Relaxed structures from a DFT study of CH3CHC adsorbed on Mo(110)

They can include metastable forms and reference structures, such as a clean host or a free molecule. Learned potentials proposed many of the starting structures, and made any amorphous part.

A slab (C3H4Mo64), relaxed in rev-vdW-DF2 with the first 32 atoms held:
71
Lattice="10.9074 0 0 -3.6358 10.2836 0 0 0 25" pbc="T T F"
Mo 0 0 6
Mo 2.727 0 6
Mo 5.454 0 6
Mo 8.181 0 6
Mo -0.909 2.571 6
Mo 1.818 2.571 6
Mo 4.545 2.571 6
Mo 7.272 2.571 6
Mo -1.818 5.142 6
Mo 0.909 5.142 6
Mo 3.636 5.142 6
Mo 6.363 5.142 6
Mo -2.727 7.713 6
Mo 0 7.713 6
Mo 2.727 7.713 6
Mo 5.454 7.713 6
Mo 0.909 1.285 8.226
Mo 3.636 1.285 8.226
Mo 6.363 1.285 8.226
Mo 9.089 1.285 8.226
Mo 0 3.856 8.226
Mo 2.727 3.856 8.226
Mo 5.454 3.856 8.226
Mo 8.181 3.856 8.226
Mo -0.909 6.427 8.226
Mo 1.818 6.427 8.226
Mo 4.545 6.427 8.226
Mo 7.272 6.427 8.226
Mo -1.818 8.998 8.226
Mo 0.909 8.998 8.226
Mo 3.636 8.998 8.226
Mo 6.363 8.998 8.226
Mo 1.839 2.593 10.435
Mo -1.815 5.14 10.449
Mo 5.437 7.69 10.436
Mo 2.72 0.005 10.477
Mo 5.452 0.001 10.452
Mo 10.904 0.003 10.469
Mo -0.902 2.571 10.476
Mo 4.547 2.571 10.461
Mo 7.272 2.571 10.455
Mo 0.908 5.143 10.461
Mo 3.629 5.142 10.463
Mo 6.367 5.139 10.466
Mo -0.001 7.711 10.456
Mo 2.722 7.714 10.46
Mo 8.171 7.715 10.484
Mo 4.548 10.277 10.482
Mo 0.928 1.298 12.628
Mo 3.672 1.279 12.606
Mo 6.335 1.297 12.619
Mo -0.005 3.865 12.591
Mo 2.718 3.852 12.587
Mo 5.461 3.859 12.595
Mo 8.174 3.867 12.619
Mo -0.91 6.426 12.602
Mo 1.833 6.428 12.607
Mo 7.322 6.374 12.609
Mo 4.523 6.46 12.604
Mo 0.903 9.007 12.603
Mo 3.596 9.023 12.591
Mo 9.005 1.339 12.71
Mo -1.785 8.98 12.665
Mo 6.338 8.978 12.685
H 6.013 7.289 13.702
C 10.337 0.427 13.92
C -3.083 9.915 14.196
H -1.712 8.873 15.539
C -2.589 9.541 15.578
H 1.338 0.164 16.131
H 7.523 9.023 16.137

A slab (C3H4Mo64), relaxed in rev-vdW-DF2 with the first 32 atoms held:
71
Lattice="10.9074 0 0 -3.6358 10.2836 0 0 0 25" pbc="T T F"
Mo 0 0 6
Mo 2.727 0 6
Mo 5.454 0 6
Mo 8.181 0 6
Mo -0.909 2.571 6
Mo 1.818 2.571 6
Mo 4.545 2.571 6
Mo 7.272 2.571 6
Mo -1.818 5.142 6
Mo 0.909 5.142 6
Mo 3.636 5.142 6
Mo 6.363 5.142 6
Mo -2.727 7.713 6
Mo 0 7.713 6
Mo 2.727 7.713 6
Mo 5.454 7.713 6
Mo 0.909 1.285 8.226
Mo 3.636 1.285 8.226
Mo 6.363 1.285 8.226
Mo 9.089 1.285 8.226
Mo 0 3.856 8.226
Mo 2.727 3.856 8.226
Mo 5.454 3.856 8.226
Mo 8.181 3.856 8.226
Mo -0.909 6.427 8.226
Mo 1.818 6.427 8.226
Mo 4.545 6.427 8.226
Mo 7.272 6.427 8.226
Mo -1.818 8.998 8.226
Mo 0.909 8.998 8.226
Mo 3.636 8.998 8.226
Mo 6.363 8.998 8.226
Mo 2.751 0.03 10.421
Mo 6.348 5.106 10.435
Mo -0.91 2.572 10.461
Mo 1.811 2.574 10.464
Mo 4.543 2.567 10.464
Mo 7.275 2.564 10.464
Mo 0.892 5.149 10.466
Mo 3.626 5.138 10.465
Mo 9.078 5.147 10.476
Mo -0.005 7.72 10.475
Mo 2.726 7.711 10.452
Mo 5.449 7.703 10.471
Mo 8.178 7.713 10.461
Mo -3.629 10.275 10.475
Mo 1.828 10.279 10.462
Mo 4.553 10.275 10.467
Mo 0.914 1.288 12.585
Mo 3.632 1.279 12.586
Mo 6.366 1.289 12.599
Mo 9.106 1.262 12.608
Mo 2.735 3.847 12.593
Mo 5.465 3.84 12.595
Mo -0.027 3.877 12.614
Mo 8.182 3.854 12.609
Mo 1.793 6.438 12.615
Mo 4.507 6.422 12.59
Mo 7.209 6.369 12.599
Mo -1.797 9.002 12.616
Mo 0.954 9 12.597
Mo 3.643 8.984 12.614
Mo -0.838 6.421 12.701
Mo 6.343 9.004 12.719
C 7.737 7.938 13.903
C -1.906 7.792 14.563
H -1.525 6.712 14.658
H -1.821 9.599 15.749
C -1.492 8.552 15.81
H -0.4 8.531 15.94
H -1.956 8.101 16.704

A slab (C3H4Mo64), relaxed in rev-vdW-DF2 with the first 32 atoms held:
71
Lattice="10.9074 0 0 -3.6358 10.2836 0 0 0 25" pbc="T T F"
Mo 0 0 6
Mo 2.727 0 6
Mo 5.454 0 6
Mo 8.181 0 6
Mo -0.909 2.571 6
Mo 1.818 2.571 6
Mo 4.545 2.571 6
Mo 7.272 2.571 6
Mo -1.818 5.142 6
Mo 0.909 5.142 6
Mo 3.636 5.142 6
Mo 6.363 5.142 6
Mo -2.727 7.713 6
Mo 0 7.713 6
Mo 2.727 7.713 6
Mo 5.454 7.713 6
Mo 0.909 1.285 8.226
Mo 3.636 1.285 8.226
Mo 6.363 1.285 8.226
Mo 9.089 1.285 8.226
Mo 0 3.856 8.226
Mo 2.727 3.856 8.226
Mo 5.454 3.856 8.226
Mo 8.181 3.856 8.226
Mo -0.909 6.427 8.226
Mo 1.818 6.427 8.226
Mo 4.545 6.427 8.226
Mo 7.272 6.427 8.226
Mo -1.818 8.998 8.226
Mo 0.909 8.998 8.226
Mo 3.636 8.998 8.226
Mo 6.363 8.998 8.226
Mo 7.242 2.546 10.435
Mo 0.021 7.746 10.421
Mo 2.719 0.008 10.462
Mo 1.807 2.576 10.467
Mo 4.537 2.572 10.464
Mo 9.991 2.563 10.471
Mo -1.816 5.139 10.461
Mo 0.899 5.145 10.475
Mo 3.637 5.141 10.461
Mo 6.371 5.132 10.476
Mo -2.718 7.71 10.475
Mo 2.732 7.708 10.464
Mo 5.466 7.699 10.466
Mo 1.815 10.28 10.464
Mo 4.545 10.273 10.465
Mo 7.27 10.282 10.452
Mo 9.097 1.249 12.59
Mo 0.893 1.288 12.614
Mo 3.638 1.29 12.599
Mo 6.344 1.29 12.594
Mo 8.146 3.778 12.6
Mo 2.699 3.864 12.607
Mo 5.451 3.857 12.609
Mo -0.911 6.449 12.616
Mo 1.818 6.433 12.585
Mo 4.574 6.409 12.614
Mo -1.831 9.041 12.597
Mo 0.904 8.992 12.586
Mo 3.625 9.003 12.593
Mo 6.381 8.978 12.615
Mo 0.012 3.84 12.719
Mo 7.242 6.492 12.701
C -1.457 4.799 13.903
C -2.016 5.943 14.563
H 7.747 5.939 14.661
H -0.339 6.633 15.741
C -1.435 6.59 15.807
H -1.824 7.61 15.938
H -1.698 6.002 16.704

A slab (C3H4Mo64), relaxed in rev-vdW-DF2 with the first 32 atoms held:
71
Lattice="10.9074 0 0 -3.6358 10.2836 0 0 0 25" pbc="T T F"
Mo 0 0 6
Mo 2.727 0 6
Mo 5.454 0 6
Mo 8.181 0 6
Mo -0.909 2.571 6
Mo 1.818 2.571 6
Mo 4.545 2.571 6
Mo 7.272 2.571 6
Mo -1.818 5.142 6
Mo 0.909 5.142 6
Mo 3.636 5.142 6
Mo 6.363 5.142 6
Mo -2.727 7.713 6
Mo 0 7.713 6
Mo 2.727 7.713 6
Mo 5.454 7.713 6
Mo 0.909 1.285 8.226
Mo 3.636 1.285 8.226
Mo 6.363 1.285 8.226
Mo 9.089 1.285 8.226
Mo 0 3.856 8.226
Mo 2.727 3.856 8.226
Mo 5.454 3.856 8.226
Mo 8.181 3.856 8.226
Mo -0.909 6.427 8.226
Mo 1.818 6.427 8.226
Mo 4.545 6.427 8.226
Mo 7.272 6.427 8.226
Mo -1.818 8.998 8.226
Mo 0.909 8.998 8.226
Mo 3.636 8.998 8.226
Mo 6.363 8.998 8.226
Mo -1.794 5.172 10.421
Mo 1.804 10.247 10.435
Mo 8.169 0.005 10.476
Mo 10.891 0.007 10.466
Mo 1.817 2.569 10.452
Mo 4.54 2.561 10.471
Mo 7.269 2.572 10.462
Mo 9.993 2.578 10.474
Mo 0.919 5.137 10.462
Mo 3.644 5.133 10.467
Mo 6.369 5.133 10.475
Mo -0.002 7.709 10.465
Mo 2.731 7.706 10.464
Mo 5.453 7.714 10.461
Mo 8.174 7.716 10.464
Mo -0.919 10.28 10.465
Mo 6.3 1.226 12.599
Mo 0.884 1.296 12.615
Mo 3.598 1.28 12.59
Mo 2.734 3.842 12.614
Mo 0.045 3.858 12.597
Mo 8.201 3.86 12.617
Mo -0.913 6.42 12.586
Mo 1.821 6.431 12.599
Mo 4.561 6.404 12.608
Mo 7.277 6.429 12.585
Mo -1.81 8.989 12.593
Mo 0.919 8.982 12.594
Mo 3.637 8.996 12.609
Mo 6.336 9.019 12.614
Mo 9.161 1.278 12.7
Mo 5.434 3.862 12.719
C 6.827 2.797 13.903
C 8.091 2.646 14.561
H 8.468 1.565 14.656
C 8.508 3.402 15.81
H 8.181 4.451 15.752
H 9.6 3.378 15.94
H 8.043 2.951 16.704

A slab (C3H4Mo64), relaxed in rev-vdW-DF2 with the first 32 atoms held:
71
Lattice="10.9074 0 0 -3.6358 10.2836 0 0 0 25" pbc="T T F"
Mo 0 0 6
Mo 2.727 0 6
Mo 5.454 0 6
Mo 8.181 0 6
Mo -0.909 2.571 6
Mo 1.818 2.571 6
Mo 4.545 2.571 6
Mo 7.272 2.571 6
Mo -1.818 5.142 6
Mo 0.909 5.142 6
Mo 3.636 5.142 6
Mo 6.363 5.142 6
Mo -2.727 7.713 6
Mo 0 7.713 6
Mo 2.727 7.713 6
Mo 5.454 7.713 6
Mo 0.909 1.285 8.226
Mo 3.636 1.285 8.226
Mo 6.363 1.285 8.226
Mo 9.089 1.285 8.226
Mo 0 3.856 8.226
Mo 2.727 3.856 8.226
Mo 5.454 3.856 8.226
Mo 8.181 3.856 8.226
Mo -0.909 6.427 8.226
Mo 1.818 6.427 8.226
Mo 4.545 6.427 8.226
Mo 7.272 6.427 8.226
Mo -1.818 8.998 8.226
Mo 0.909 8.998 8.226
Mo 3.636 8.998 8.226
Mo 6.363 8.998 8.226
Mo 0.925 5.172 10.428
Mo 4.518 10.255 10.424
Mo 2.717 0.003 10.465
Mo 5.449 0.002 10.463
Mo 1.803 2.578 10.473
Mo 4.542 2.57 10.461
Mo 7.281 2.561 10.479
Mo 9.999 2.56 10.455
Mo -1.806 5.138 10.473
Mo 3.64 5.14 10.464
Mo 6.371 5.133 10.462
Mo -0.005 7.716 10.462
Mo 2.724 7.71 10.464
Mo 5.455 7.706 10.465
Mo 8.18 7.709 10.457
Mo 7.258 10.278 10.475
Mo 3.614 1.29 12.605
Mo 6.371 1.289 12.606
Mo 5.46 3.844 12.606
Mo 2.722 3.859 12.59
Mo 8.125 3.898 12.644
Mo -0.913 6.439 12.605
Mo 1.81 6.431 12.59
Mo 4.54 6.43 12.59
Mo 7.284 6.414 12.605
Mo -1.814 8.984 12.605
Mo 0.908 9.009 12.6
Mo 3.638 9.015 12.592
Mo 6.365 8.988 12.59
Mo 0.922 1.264 12.671
Mo 9.084 1.279 12.652
Mo 0.004 3.876 12.651
C -0.558 2.241 13.977
C -0.479 3.27 14.928
H 8.291 3.744 15.024
H 0.469 3.42 15.464
C 9.219 3.819 15.642
H -1.561 4.871 15.934
H 9 3.23 16.551
